Relaxed structures from a DFT study of HCl adsorbed on bare Cu(110)

They can include metastable forms and reference structures, such as a clean host or a free molecule. Learned potentials proposed many of the starting structures, and made any amorphous part.

A slab (ClCu72H), relaxed in r2SCAN+rVV10 with the first 24 atoms held:
74
Lattice="10.07 0 0 0 10.6809 0 0 0 23" pbc="T T F"
Cu 1.259 1.78 5
Cu 3.776 1.78 5
Cu 6.294 1.78 5
Cu 8.811 1.78 5
Cu 1.259 5.34 5
Cu 3.776 5.34 5
Cu 6.294 5.34 5
Cu 8.811 5.34 5
Cu 1.259 8.901 5
Cu 3.776 8.901 5
Cu 6.294 8.901 5
Cu 8.811 8.901 5
Cu 0 0 6.259
Cu 2.518 0 6.259
Cu 5.035 0 6.259
Cu 7.553 0 6.259
Cu 0 3.56 6.259
Cu 2.518 3.56 6.259
Cu 5.035 3.56 6.259
Cu 7.553 3.56 6.259
Cu 0 7.121 6.259
Cu 2.518 7.121 6.259
Cu 5.035 7.121 6.259
Cu 7.553 7.121 6.259
Cu 1.259 1.77 7.515
Cu 3.774 1.779 7.502
Cu 6.294 1.778 7.5
Cu 8.814 1.779 7.502
Cu 1.259 5.339 7.503
Cu 3.781 5.351 7.501
Cu 6.294 5.354 7.5
Cu 8.807 5.351 7.502
Cu 1.259 8.895 7.51
Cu 3.779 8.896 7.505
Cu 6.294 8.896 7.54
Cu 8.809 8.896 7.505
Cu 0.001 3.556 8.745
Cu 2.517 3.556 8.745
Cu 5.028 3.564 8.747
Cu 7.56 3.564 8.747
Cu 0 7.116 8.757
Cu 2.518 7.116 8.757
Cu 5.039 7.131 8.813
Cu 7.549 7.131 8.813
Cu 2.523 10.671 8.761
Cu 5.03 10.678 8.753
Cu 7.558 10.678 8.753
Cu 10.065 10.671 8.761
Cu 6.294 1.801 10.022
Cu 1.259 5.325 10.048
Cu 3.773 5.332 10.041
Cu 6.294 5.321 10.013
Cu 8.815 5.332 10.041
Cu 1.259 1.78 10.056
Cu 3.775 1.77 10.057
Cu 8.813 1.77 10.057
Cu 1.259 8.901 10.058
Cu 3.776 8.882 10.066
Cu 6.294 8.893 10.13
Cu 8.812 8.882 10.066
Cu -0.001 0.003 11.19
Cu 2.519 0.003 11.19
Cu 5.026 0.028 11.218
Cu 7.562 0.028 11.218
Cu 5.032 3.544 11.185
Cu 7.556 3.544 11.185
Cu 2.52 3.553 11.187
Cu 10.068 3.553 11.187
Cu 0.013 7.104 11.183
Cu 2.505 7.104 11.183
Cu 5.002 7.062 11.305
Cu 7.586 7.062 11.305
H 6.294 9.781 11.778
Cl 6.294 6.803 13.121

A slab (ClCu72H), relaxed in r2SCAN+rVV10 with the first 24 atoms held:
74
Lattice="10.07 0 0 0 10.6809 0 0 0 23" pbc="T T F"
Cu 1.259 1.78 5
Cu 3.776 1.78 5
Cu 6.294 1.78 5
Cu 8.811 1.78 5
Cu 1.259 5.34 5
Cu 3.776 5.34 5
Cu 6.294 5.34 5
Cu 8.811 5.34 5
Cu 1.259 8.901 5
Cu 3.776 8.901 5
Cu 6.294 8.901 5
Cu 8.811 8.901 5
Cu 0 0 6.259
Cu 2.518 0 6.259
Cu 5.035 0 6.259
Cu 7.553 0 6.259
Cu 0 3.56 6.259
Cu 2.518 3.56 6.259
Cu 5.035 3.56 6.259
Cu 7.553 3.56 6.259
Cu 0 7.121 6.259
Cu 2.518 7.121 6.259
Cu 5.035 7.121 6.259
Cu 7.553 7.121 6.259
Cu 1.259 1.782 7.51
Cu 3.775 1.782 7.508
Cu 6.293 1.781 7.509
Cu 8.813 1.783 7.507
Cu 1.259 5.343 7.508
Cu 3.777 5.343 7.509
Cu 6.296 5.343 7.505
Cu 8.809 5.344 7.508
Cu 1.259 8.902 7.509
Cu 3.777 8.902 7.509
Cu 6.296 8.901 7.505
Cu 8.81 8.899 7.506
Cu 0 0.003 8.758
Cu 2.518 0.002 8.76
Cu 5.032 0.005 8.757
Cu 7.556 0.006 8.752
Cu 0.001 3.566 8.757
Cu 2.517 3.561 8.758
Cu 5.033 3.562 8.757
Cu 7.554 3.561 8.757
Cu 0 7.122 8.758
Cu 2.517 7.122 8.758
Cu 5.038 7.122 8.759
Cu 7.552 7.121 8.794
Cu 6.293 8.904 10.043
Cu 1.26 1.781 10.066
Cu 3.777 1.779 10.067
Cu 6.291 1.789 10.06
Cu 8.815 1.786 10.06
Cu 1.26 5.336 10.061
Cu 3.772 5.334 10.059
Cu 6.293 5.338 10.056
Cu 8.81 5.343 10.065
Cu 1.26 8.907 10.063
Cu 3.775 8.907 10.064
Cu 8.811 8.902 10.053
Cu 2.522 0.003 11.202
Cu 5.051 -0.001 11.207
Cu 7.543 0.014 11.195
Cu 10.064 0.004 11.196
Cu -0.001 3.563 11.198
Cu 2.517 3.558 11.201
Cu 5.034 3.564 11.198
Cu 7.553 3.563 11.196
Cu 0.013 7.119 11.185
Cu 2.514 7.121 11.196
Cu 5.012 7.11 11.181
Cu 7.554 7.095 11.256
H 6.851 9.193 12.651
Cl 7.072 8.125 13.459

A slab (ClCu72H), relaxed in r2SCAN+rVV10 with the first 24 atoms held:
74
Lattice="10.07 0 0 0 10.6809 0 0 0 23" pbc="T T F"
Cu 1.259 1.78 5
Cu 3.776 1.78 5
Cu 6.294 1.78 5
Cu 8.811 1.78 5
Cu 1.259 5.34 5
Cu 3.776 5.34 5
Cu 6.294 5.34 5
Cu 8.811 5.34 5
Cu 1.259 8.901 5
Cu 3.776 8.901 5
Cu 6.294 8.901 5
Cu 8.811 8.901 5
Cu 0 0 6.259
Cu 2.518 0 6.259
Cu 5.035 0 6.259
Cu 7.553 0 6.259
Cu 0 3.56 6.259
Cu 2.518 3.56 6.259
Cu 5.035 3.56 6.259
Cu 7.553 3.56 6.259
Cu 0 7.121 6.259
Cu 2.518 7.121 6.259
Cu 5.035 7.121 6.259
Cu 7.553 7.121 6.259
Cu 1.259 1.774 7.51
Cu 3.779 1.775 7.505
Cu 6.294 1.775 7.54
Cu 8.809 1.775 7.505
Cu 1.259 5.33 7.515
Cu 3.774 5.34 7.502
Cu 6.294 5.338 7.5
Cu 8.814 5.34 7.502
Cu 1.259 8.899 7.504
Cu 3.781 8.911 7.502
Cu 6.294 8.914 7.5
Cu 8.807 8.911 7.502
Cu 0.001 7.117 8.745
Cu 2.517 7.117 8.745
Cu 5.028 7.125 8.747
Cu 7.56 7.125 8.747
Cu 5.039 0.011 8.814
Cu 7.549 0.011 8.814
Cu 2.524 3.55 8.761
Cu 5.03 3.557 8.753
Cu 7.558 3.557 8.753
Cu 10.065 3.55 8.761
Cu 0 10.676 8.757
Cu 2.518 10.676 8.757
Cu 6.294 5.362 10.022
Cu 1.259 8.885 10.048
Cu 3.773 8.893 10.042
Cu 6.294 8.881 10.014
Cu 8.815 8.893 10.042
Cu 1.259 1.781 10.058
Cu 3.776 1.761 10.066
Cu 6.294 1.772 10.131
Cu 8.812 1.761 10.066
Cu 1.259 5.34 10.056
Cu 3.775 5.331 10.056
Cu 8.813 5.331 10.056
Cu -0.001 3.563 11.19
Cu 2.519 3.563 11.19
Cu 5.026 3.589 11.219
Cu 7.562 3.589 11.219
Cu 2.52 7.113 11.187
Cu 5.032 7.104 11.185
Cu 7.556 7.104 11.185
Cu 10.068 7.113 11.187
Cu 0.013 10.664 11.183
Cu 2.505 10.664 11.183
Cu 5.002 10.621 11.306
Cu 7.586 10.622 11.306
H 6.294 2.662 11.78
Cl 6.294 10.363 13.124

A slab (ClCu72H), relaxed in r2SCAN+rVV10 with the first 24 atoms held:
74
Lattice="10.07 0 0 0 10.6809 0 0 0 23" pbc="T T F"
Cu 1.259 1.78 5
Cu 3.776 1.78 5
Cu 6.294 1.78 5
Cu 8.811 1.78 5
Cu 1.259 5.34 5
Cu 3.776 5.34 5
Cu 6.294 5.34 5
Cu 8.811 5.34 5
Cu 1.259 8.901 5
Cu 3.776 8.901 5
Cu 6.294 8.901 5
Cu 8.811 8.901 5
Cu 0 0 6.259
Cu 2.518 0 6.259
Cu 5.035 0 6.259
Cu 7.553 0 6.259
Cu 0 3.56 6.259
Cu 2.518 3.56 6.259
Cu 5.035 3.56 6.259
Cu 7.553 3.56 6.259
Cu 0 7.121 6.259
Cu 2.518 7.121 6.259
Cu 5.035 7.121 6.259
Cu 7.553 7.121 6.259
Cu 1.259 1.781 7.509
Cu 3.777 1.781 7.509
Cu 6.296 1.78 7.505
Cu 8.81 1.778 7.506
Cu 1.259 5.342 7.51
Cu 3.775 5.342 7.507
Cu 6.293 5.341 7.509
Cu 8.813 5.343 7.506
Cu 1.259 8.904 7.509
Cu 3.777 8.903 7.51
Cu 6.296 8.903 7.505
Cu 8.809 8.904 7.508
Cu 0.001 0.001 8.758
Cu 2.517 0.001 8.758
Cu 5.038 0.002 8.759
Cu 7.552 0.001 8.793
Cu 0 3.563 8.758
Cu 2.519 3.562 8.76
Cu 5.032 3.565 8.757
Cu 7.556 3.566 8.751
Cu 0.001 7.126 8.757
Cu 2.517 7.121 8.758
Cu 5.034 7.122 8.757
Cu 7.554 7.121 8.756
Cu 6.293 1.784 10.046
Cu 1.26 1.786 10.063
Cu 3.776 1.786 10.065
Cu 8.811 1.781 10.054
Cu 1.26 5.341 10.065
Cu 3.777 5.339 10.066
Cu 6.291 5.349 10.06
Cu 8.815 5.346 10.059
Cu 1.261 8.896 10.062
Cu 3.772 8.894 10.06
Cu 6.293 8.898 10.056
Cu 8.811 8.903 10.064
Cu 2.515 0 11.197
Cu 2.522 3.563 11.202
Cu 5.051 3.559 11.207
Cu 7.544 3.575 11.193
Cu 10.064 3.564 11.197
Cu 0 7.123 11.198
Cu 2.518 7.118 11.201
Cu 5.034 7.125 11.198
Cu 7.553 7.123 11.197
Cu 0.013 10.679 11.186
Cu 5.012 10.67 11.181
Cu 7.554 10.655 11.254
H 6.844 2.04 12.695
Cl 7.087 0.973 13.483

A slab (ClCu72H), relaxed in r2SCAN+rVV10 with the first 24 atoms held:
74
Lattice="10.07 0 0 0 10.6809 0 0 0 23" pbc="T T F"
Cu 1.259 1.78 5
Cu 3.776 1.78 5
Cu 6.294 1.78 5
Cu 8.811 1.78 5
Cu 1.259 5.34 5
Cu 3.776 5.34 5
Cu 6.294 5.34 5
Cu 8.811 5.34 5
Cu 1.259 8.901 5
Cu 3.776 8.901 5
Cu 6.294 8.901 5
Cu 8.811 8.901 5
Cu 0 0 6.259
Cu 2.518 0 6.259
Cu 5.035 0 6.259
Cu 7.553 0 6.259
Cu 0 3.56 6.259
Cu 2.518 3.56 6.259
Cu 5.035 3.56 6.259
Cu 7.553 3.56 6.259
Cu 0 7.121 6.259
Cu 2.518 7.121 6.259
Cu 5.035 7.121 6.259
Cu 7.553 7.121 6.259
Cu 1.259 1.779 7.51
Cu 3.777 1.78 7.501
Cu 6.294 1.777 7.506
Cu 8.812 1.78 7.501
Cu 1.259 5.34 7.505
Cu 3.779 5.344 7.502
Cu 6.294 5.348 7.5
Cu 8.809 5.344 7.502
Cu 1.259 8.902 7.506
Cu 3.776 8.898 7.497
Cu 6.294 8.897 7.506
Cu 8.812 8.898 7.497
Cu 0.001 3.561 8.75
Cu 2.517 3.561 8.75
Cu 5.031 0 8.767
Cu 7.557 0 8.767
Cu 5.03 3.562 8.756
Cu 7.558 3.562 8.756
Cu 0.001 7.121 8.753
Cu 2.517 7.121 8.753
Cu 5.029 7.12 8.795
Cu 7.559 7.12 8.795
Cu 2.522 10.679 8.757
Cu 10.066 10.679 8.757
Cu 6.294 1.795 10.037
Cu 6.294 5.338 10.022
Cu 3.774 5.351 10.05
Cu 8.814 5.351 10.05
Cu 1.259 8.907 10.044
Cu 6.294 8.89 10.017
Cu 1.259 1.778 10.057
Cu 3.777 1.768 10.056
Cu 8.811 1.768 10.056
Cu 1.259 5.335 10.055
Cu 3.786 8.902 10.053
Cu 8.802 8.902 10.053
Cu 2.521 3.558 11.183
Cu 5.03 3.564 11.181
Cu 7.558 3.564 11.181
Cu 10.067 3.558 11.183
Cu 0.01 7.127 11.178
Cu 2.508 7.127 11.178
Cu 2.527 10.676 11.184
Cu 10.061 10.676 11.184
Cu 5.065 0.002 11.254
Cu 7.523 0.002 11.254
Cu 5.011 7.119 11.286
Cu 7.577 7.119 11.286
H 6.294 10.666 12.326
Cl 6.294 7.03 13.117

A slab (ClCu72H), relaxed in r2SCAN+rVV10 with the first 24 atoms held:
74
Lattice="10.07 0 0 0 10.6809 0 0 0 23" pbc="T T F"
Cu 1.259 1.78 5
Cu 3.776 1.78 5
Cu 6.294 1.78 5
Cu 8.811 1.78 5
Cu 1.259 5.34 5
Cu 3.776 5.34 5
Cu 6.294 5.34 5
Cu 8.811 5.34 5
Cu 1.259 8.901 5
Cu 3.776 8.901 5
Cu 6.294 8.901 5
Cu 8.811 8.901 5
Cu 0 0 6.259
Cu 2.518 0 6.259
Cu 5.035 0 6.259
Cu 7.553 0 6.259
Cu 0 3.56 6.259
Cu 2.518 3.56 6.259
Cu 5.035 3.56 6.259
Cu 7.553 3.56 6.259
Cu 0 7.121 6.259
Cu 2.518 7.121 6.259
Cu 5.035 7.121 6.259
Cu 7.553 7.121 6.259
Cu 1.259 1.781 7.509
Cu 3.777 1.781 7.509
Cu 6.296 1.78 7.505
Cu 8.81 1.778 7.506
Cu 1.259 5.342 7.51
Cu 3.776 5.343 7.507
Cu 6.293 5.341 7.509
Cu 8.813 5.343 7.506
Cu 1.259 8.904 7.508
Cu 3.777 8.903 7.51
Cu 6.296 8.903 7.505
Cu 8.809 8.904 7.508
Cu 0.001 0.001 8.758
Cu 2.517 0.001 8.758
Cu 5.039 0.002 8.759
Cu 7.552 0.001 8.794
Cu 0 3.563 8.758
Cu 2.519 3.563 8.76
Cu 5.032 3.566 8.757
Cu 7.556 3.566 8.752
Cu 0.002 7.126 8.757
Cu 2.518 7.121 8.758
Cu 5.034 7.123 8.757
Cu 7.554 7.121 8.757
Cu 6.293 1.784 10.042
Cu 1.26 1.787 10.063
Cu 3.776 1.786 10.063
Cu 8.812 1.781 10.051
Cu 1.26 5.341 10.065
Cu 3.778 5.339 10.067
Cu 6.292 5.349 10.06
Cu 8.815 5.346 10.06
Cu 1.261 8.896 10.062
Cu 3.772 8.894 10.06
Cu 6.294 8.899 10.056
Cu 8.81 8.904 10.065
Cu 0.014 -0.001 11.185
Cu 2.515 0 11.196
Cu 2.523 3.563 11.201
Cu 5.053 3.559 11.208
Cu 7.543 3.574 11.195
Cu 10.065 3.564 11.196
Cu 0 7.123 11.198
Cu 2.518 7.118 11.201
Cu 5.035 7.125 11.199
Cu 7.553 7.123 11.197
Cu 5.012 10.67 11.181
Cu 7.555 10.657 11.257
H 6.845 2.089 12.621
Cl 7.074 1.023 13.441

A slab (ClCu72H), relaxed in r2SCAN+rVV10 with the first 24 atoms held:
74
Lattice="10.07 0 0 0 10.6809 0 0 0 23" pbc="T T F"
Cu 1.259 1.78 5
Cu 3.776 1.78 5
Cu 6.294 1.78 5
Cu 8.811 1.78 5
Cu 1.259 5.34 5
Cu 3.776 5.34 5
Cu 6.294 5.34 5
Cu 8.811 5.34 5
Cu 1.259 8.901 5
Cu 3.776 8.901 5
Cu 6.294 8.901 5
Cu 8.811 8.901 5
Cu 0 0 6.259
Cu 2.518 0 6.259
Cu 5.035 0 6.259
Cu 7.553 0 6.259
Cu 0 3.56 6.259
Cu 2.518 3.56 6.259
Cu 5.035 3.56 6.259
Cu 7.553 3.56 6.259
Cu 0 7.121 6.259
Cu 2.518 7.121 6.259
Cu 5.035 7.121 6.259
Cu 7.553 7.121 6.259
Cu 1.259 1.777 7.509
Cu 3.777 1.778 7.51
Cu 6.296 1.778 7.505
Cu 8.809 1.777 7.508
Cu 1.259 5.339 7.51
Cu 3.775 5.339 7.508
Cu 6.293 5.34 7.509
Cu 8.813 5.338 7.506
Cu 1.259 8.9 7.509
Cu 3.777 8.9 7.51
Cu 6.296 8.901 7.505
Cu 8.81 8.903 7.505
Cu 0.001 -0.001 8.758
Cu 2.518 -0.001 8.759
Cu 7.552 -0.001 8.794
Cu 0.001 3.555 8.757
Cu 2.517 3.56 8.758
Cu 5.034 3.558 8.757
Cu 7.554 3.56 8.757
Cu 0 7.118 8.758
Cu 2.519 7.119 8.76
Cu 5.032 7.116 8.757
Cu 7.556 7.115 8.751
Cu 5.038 10.679 8.759
Cu 6.293 8.898 10.045
Cu 1.261 1.786 10.062
Cu 3.772 1.787 10.06
Cu 6.294 1.782 10.057
Cu 8.811 1.778 10.065
Cu 1.26 5.34 10.066
Cu 3.778 5.342 10.067
Cu 6.291 5.332 10.06
Cu 8.815 5.335 10.06
Cu 1.26 8.895 10.063
Cu 3.776 8.895 10.065
Cu 8.812 8.9 10.051
Cu 0.015 0.002 11.185
Cu 2.515 0 11.197
Cu 5.012 0.011 11.18
Cu 0 3.558 11.198
Cu 2.518 3.563 11.201
Cu 5.035 3.557 11.199
Cu 7.553 3.559 11.196
Cu 2.522 7.118 11.202
Cu 5.051 7.123 11.207
Cu 7.544 7.107 11.192
Cu 10.065 7.117 11.197
Cu 7.556 0.025 11.255
H 6.896 8.617 12.661
Cl 7.121 9.683 13.468

A slab (ClCu72H), relaxed in rev-vdW-DF2 with the first 24 atoms held:
74
Lattice="10.204 0 0 0 10.8229 0 0 0 23.3059" pbc="T T F"
Cu 1.276 1.804 5.066
Cu 3.826 1.804 5.066
Cu 6.378 1.804 5.066
Cu 8.928 1.804 5.066
Cu 1.276 5.411 5.066
Cu 3.826 5.411 5.066
Cu 6.378 5.411 5.066
Cu 8.928 5.411 5.066
Cu 1.276 9.019 5.066
Cu 3.826 9.019 5.066
Cu 6.378 9.019 5.066
Cu 8.928 9.019 5.066
Cu 0 0 6.342
Cu 2.551 0 6.342
Cu 5.102 0 6.342
Cu 7.653 0 6.342
Cu 0 3.607 6.342
Cu 2.551 3.607 6.342
Cu 5.102 3.607 6.342
Cu 7.653 3.607 6.342
Cu 0 7.216 6.342
Cu 2.551 7.216 6.342
Cu 5.102 7.216 6.342
Cu 7.653 7.216 6.342
Cu 1.276 1.805 7.61
Cu 3.826 1.805 7.61
Cu 6.376 1.805 7.609
Cu 8.93 1.805 7.61
Cu 1.276 5.414 7.61
Cu 3.827 5.414 7.61
Cu 6.38 5.414 7.607
Cu 8.927 5.414 7.607
Cu 1.276 9.02 7.611
Cu 3.827 9.02 7.611
Cu 6.38 9.018 7.609
Cu 8.927 9.018 7.609
Cu 0.001 0.003 8.872
Cu 2.551 0.002 8.874
Cu 5.102 0.003 8.872
Cu 7.653 0.005 8.866
Cu 0.003 3.611 8.87
Cu 2.551 3.607 8.871
Cu 5.1 3.611 8.87
Cu 7.653 3.608 8.87
Cu 2.551 7.217 8.872
Cu 5.104 7.217 8.871
Cu 7.653 7.216 8.907
Cu 10.203 7.217 8.871
Cu 1.276 1.803 10.197
Cu 3.827 1.803 10.197
Cu 6.375 1.811 10.191
Cu 8.932 1.812 10.191
Cu 1.28 5.405 10.192
Cu 3.823 5.405 10.192
Cu 6.377 5.41 10.191
Cu 8.93 5.41 10.19
Cu 1.276 9.026 10.196
Cu 3.827 9.026 10.196
Cu 6.38 9.02 10.188
Cu 8.927 9.02 10.187
Cu 7.655 0.014 11.346
Cu 0.001 3.61 11.348
Cu 2.552 3.604 11.35
Cu 5.102 3.61 11.348
Cu 7.653 3.61 11.346
Cu 0.02 7.209 11.328
Cu 2.552 7.216 11.346
Cu 5.084 7.21 11.329
Cu 2.551 0.003 11.352
Cu 5.112 0.003 11.351
Cu 10.194 0.002 11.352
Cu 7.653 7.183 11.397
H 7.721 9.306 12.956
Cl 7.698 8.192 13.717

A slab (ClCu72H), relaxed in vdW-DF2 with the first 24 atoms held:
74
Lattice="10.6168 0 0 0 11.2608 0 0 0 24.2489" pbc="T T F"
Cu 1.327 1.877 5.271
Cu 3.981 1.877 5.271
Cu 6.636 1.877 5.271
Cu 9.289 1.877 5.271
Cu 1.327 5.63 5.271
Cu 3.981 5.63 5.271
Cu 6.636 5.63 5.271
Cu 9.289 5.63 5.271
Cu 1.327 9.384 5.271
Cu 3.981 9.384 5.271
Cu 6.636 9.384 5.271
Cu 9.289 9.384 5.271
Cu 0 0 6.599
Cu 2.655 0 6.599
Cu 5.308 0 6.599
Cu 7.963 0 6.599
Cu 0 3.753 6.599
Cu 2.655 3.753 6.599
Cu 5.308 3.753 6.599
Cu 7.963 3.753 6.599
Cu 0 7.508 6.599
Cu 2.655 7.508 6.599
Cu 5.308 7.508 6.599
Cu 7.963 7.508 6.599
Cu 1.328 1.877 7.925
Cu 3.981 1.877 7.925
Cu 6.635 1.878 7.925
Cu 9.291 1.877 7.925
Cu 1.328 5.632 7.925
Cu 3.981 5.632 7.925
Cu 6.637 5.632 7.924
Cu 9.289 5.632 7.924
Cu 1.327 9.385 7.926
Cu 3.982 9.385 7.926
Cu 6.636 9.384 7.924
Cu 9.289 9.384 7.924
Cu 0 0.002 9.222
Cu 2.655 0.001 9.224
Cu 5.309 0.001 9.222
Cu 7.963 0.003 9.216
Cu 0.002 3.756 9.221
Cu 2.655 3.753 9.222
Cu 5.308 3.756 9.221
Cu 7.963 3.754 9.221
Cu 0 7.508 9.22
Cu 2.655 7.509 9.221
Cu 5.309 7.508 9.22
Cu 7.963 7.508 9.237
Cu 1.327 1.875 10.629
Cu 3.982 1.875 10.629
Cu 6.635 1.881 10.625
Cu 9.291 1.882 10.625
Cu 1.331 5.625 10.624
Cu 3.979 5.626 10.624
Cu 6.634 5.628 10.624
Cu 9.292 5.628 10.624
Cu 1.327 9.39 10.628
Cu 3.982 9.389 10.628
Cu 6.638 9.383 10.622
Cu 9.289 9.383 10.622
Cu 2.655 0.002 11.791
Cu 5.317 0.001 11.79
Cu 7.963 0.009 11.786
Cu 10.609 0.001 11.791
Cu 2.655 3.75 11.789
Cu 0.001 3.754 11.788
Cu 5.308 3.754 11.788
Cu 7.963 3.755 11.787
Cu 0.013 7.503 11.774
Cu 2.655 7.508 11.785
Cu 5.297 7.504 11.775
Cu 7.963 7.489 11.799
H 8.014 9.694 13.903
Cl 8.002 8.636 14.666

A slab (ClCu72H), relaxed in RPBE with the first 24 atoms held:
74
Lattice="10.3882 0 0 0 11.0184 0 0 0 23.7268" pbc="T T F"
Cu 1.299 1.836 5.158
Cu 3.895 1.836 5.158
Cu 6.493 1.836 5.158
Cu 9.089 1.836 5.158
Cu 1.299 5.509 5.158
Cu 3.895 5.509 5.158
Cu 6.493 5.509 5.158
Cu 9.089 5.509 5.158
Cu 1.299 9.182 5.158
Cu 3.895 9.182 5.158
Cu 6.493 9.182 5.158
Cu 9.089 9.182 5.158
Cu 0 0 6.457
Cu 2.598 0 6.457
Cu 5.194 0 6.457
Cu 7.792 0 6.457
Cu 0 3.672 6.457
Cu 2.598 3.672 6.457
Cu 5.194 3.672 6.457
Cu 7.792 3.672 6.457
Cu 0 7.346 6.457
Cu 2.598 7.346 6.457
Cu 5.194 7.346 6.457
Cu 7.792 7.346 6.457
Cu 1.299 1.835 7.742
Cu 3.896 1.836 7.742
Cu 6.493 1.836 7.742
Cu 9.09 1.836 7.742
Cu 1.299 5.51 7.742
Cu 3.896 5.51 7.741
Cu 6.493 5.51 7.741
Cu 9.09 5.51 7.741
Cu 1.299 9.182 7.742
Cu 3.896 9.182 7.743
Cu 6.493 9.182 7.746
Cu 9.09 9.182 7.743
Cu 0 -0.001 9.031
Cu 2.598 -0.001 9.031
Cu 5.195 -0.001 9.03
Cu 7.791 -0.001 9.03
Cu 0.001 3.673 9.029
Cu 2.597 3.673 9.029
Cu 5.194 3.673 9.029
Cu 7.792 3.673 9.029
Cu 0 7.346 9.031
Cu 2.598 7.346 9.031
Cu 5.195 7.346 9.03
Cu 7.791 7.346 9.03
Cu 1.299 1.836 10.374
Cu 3.896 1.837 10.373
Cu 6.493 1.838 10.372
Cu 9.09 1.837 10.373
Cu 1.299 5.509 10.374
Cu 3.896 5.508 10.373
Cu 6.493 5.507 10.371
Cu 9.091 5.508 10.373
Cu 1.299 9.182 10.376
Cu 3.897 9.182 10.378
Cu 6.493 9.182 10.388
Cu 9.089 9.182 10.378
Cu 0 0.001 11.54
Cu 2.598 0.001 11.54
Cu 5.195 0.004 11.541
Cu 7.791 0.004 11.541
Cu 0.001 3.673 11.539
Cu 2.597 3.673 11.539
Cu 5.194 3.673 11.539
Cu 7.792 3.673 11.539
Cu 0 7.344 11.54
Cu 2.598 7.344 11.54
Cu 5.195 7.341 11.54
Cu 7.791 7.341 11.54
H 6.482 9.131 13.901
Cl 6.481 9.129 15.2

A slab (ClCu72H), relaxed in rev-vdW-DF2 with the first 24 atoms held:
74
Lattice="10.204 0 0 0 10.8229 0 0 0 23.3059" pbc="T T F"
Cu 1.276 1.804 5.066
Cu 3.826 1.804 5.066
Cu 6.378 1.804 5.066
Cu 8.928 1.804 5.066
Cu 1.276 5.411 5.066
Cu 3.826 5.411 5.066
Cu 6.378 5.411 5.066
Cu 8.928 5.411 5.066
Cu 1.276 9.019 5.066
Cu 3.826 9.019 5.066
Cu 6.378 9.019 5.066
Cu 8.928 9.019 5.066
Cu 0 0 6.342
Cu 2.551 0 6.342
Cu 5.102 0 6.342
Cu 7.653 0 6.342
Cu 0 3.607 6.342
Cu 2.551 3.607 6.342
Cu 5.102 3.607 6.342
Cu 7.653 3.607 6.342
Cu 0 7.216 6.342
Cu 2.551 7.216 6.342
Cu 5.102 7.216 6.342
Cu 7.653 7.216 6.342
Cu 1.274 1.797 7.612
Cu 3.822 1.805 7.603
Cu 6.378 1.802 7.604
Cu 8.932 1.804 7.602
Cu 1.276 5.411 7.599
Cu 3.831 5.417 7.608
Cu 6.378 5.42 7.603
Cu 8.925 5.424 7.603
Cu 1.275 9.012 7.606
Cu 3.828 9.017 7.609
Cu 6.38 9.018 7.64
Cu 8.927 9.009 7.605
Cu 7.654 -0.001 8.867
Cu 0.002 3.605 8.863
Cu 2.551 3.604 8.863
Cu 5.097 3.611 8.861
Cu 7.655 3.612 8.862
Cu 0.004 7.208 8.912
Cu 2.551 7.207 8.866
Cu 5.108 7.224 8.882
Cu 7.644 7.223 8.93
Cu 2.554 10.819 8.872
Cu 5.1 10.822 8.866
Cu 10.203 10.818 8.873
Cu 1.28 1.804 10.185
Cu 3.831 1.794 10.198
Cu 6.373 1.823 10.158
Cu 8.924 1.795 10.192
Cu 1.272 5.411 10.184
Cu 3.822 5.39 10.176
Cu 6.379 5.407 10.18
Cu 8.931 5.395 10.153
Cu 1.274 9.006 10.188
Cu 3.819 9.017 10.18
Cu 8.938 9.015 10.16
Cu 6.38 8.995 10.276
Cu 0.002 0.006 11.332
Cu 2.551 0 11.338
Cu 0 3.596 11.333
Cu 2.549 3.601 11.338
Cu 5.102 3.601 11.341
Cu 7.652 3.596 11.335
Cu 2.561 7.203 11.328
Cu 5.077 7.169 11.344
Cu 5.096 0.016 11.37
Cu 7.66 0.023 11.363
Cu 0.026 7.204 11.434
Cu 7.637 7.158 11.454
H 6.382 9.878 11.92
Cl 8.95 7.175 13.292

A slab (ClCu72H), relaxed in vdW-DF2 with the first 24 atoms held:
74
Lattice="10.6168 0 0 0 11.2608 0 0 0 24.2489" pbc="T T F"
Cu 1.327 1.877 5.271
Cu 3.981 1.877 5.271
Cu 6.636 1.877 5.271
Cu 9.289 1.877 5.271
Cu 1.327 5.63 5.271
Cu 3.981 5.63 5.271
Cu 6.636 5.63 5.271
Cu 9.289 5.63 5.271
Cu 1.327 9.384 5.271
Cu 3.981 9.384 5.271
Cu 6.636 9.384 5.271
Cu 9.289 9.384 5.271
Cu 0 0 6.599
Cu 2.655 0 6.599
Cu 5.308 0 6.599
Cu 7.963 0 6.599
Cu 0 3.753 6.599
Cu 2.655 3.753 6.599
Cu 5.308 3.753 6.599
Cu 7.963 3.753 6.599
Cu 0 7.508 6.599
Cu 2.655 7.508 6.599
Cu 5.308 7.508 6.599
Cu 7.963 7.508 6.599
Cu 1.327 1.876 7.923
Cu 3.98 1.876 7.918
Cu 6.635 1.87 7.917
Cu 9.292 1.875 7.914
Cu 1.326 5.635 7.915
Cu 3.982 5.63 7.92
Cu 6.638 5.636 7.916
Cu 9.291 5.643 7.912
Cu 1.326 9.379 7.92
Cu 3.98 9.385 7.918
Cu 6.638 9.385 7.915
Cu 9.291 9.374 7.909
Cu 0 0 9.218
Cu 2.657 0.002 9.222
Cu 5.308 0 9.242
Cu 7.962 0.002 9.24
Cu 0.006 3.752 9.213
Cu 2.652 3.752 9.215
Cu 5.303 3.757 9.214
Cu 7.966 3.757 9.211
Cu 2.654 7.505 9.214
Cu 5.303 7.503 9.212
Cu 0.005 7.508 9.28
Cu 7.968 7.5 9.276
Cu 1.331 1.872 10.616
Cu 3.993 1.855 10.634
Cu 6.632 1.899 10.575
Cu 9.278 1.855 10.626
Cu 1.324 5.643 10.627
Cu 3.976 5.621 10.606
Cu 6.64 5.644 10.614
Cu 9.296 5.628 10.569
Cu 6.64 9.346 10.571
Cu 1.323 9.373 10.612
Cu 3.994 9.413 10.613
Cu 9.28 9.402 10.573
Cu 2.654 3.748 11.769
Cu 10.613 3.746 11.763
Cu 5.311 3.761 11.771
Cu 7.966 3.759 11.762
Cu 2.679 7.518 11.764
Cu 5.285 7.505 11.763
Cu 2.661 11.253 11.777
Cu 10.605 11.255 11.766
Cu 0.053 7.518 11.894
Cu 7.909 7.506 11.892
Cu 5.345 11.25 11.877
Cu 7.932 11.254 11.868
H 6.641 11.241 12.921
Cl 9.287 7.496 13.777
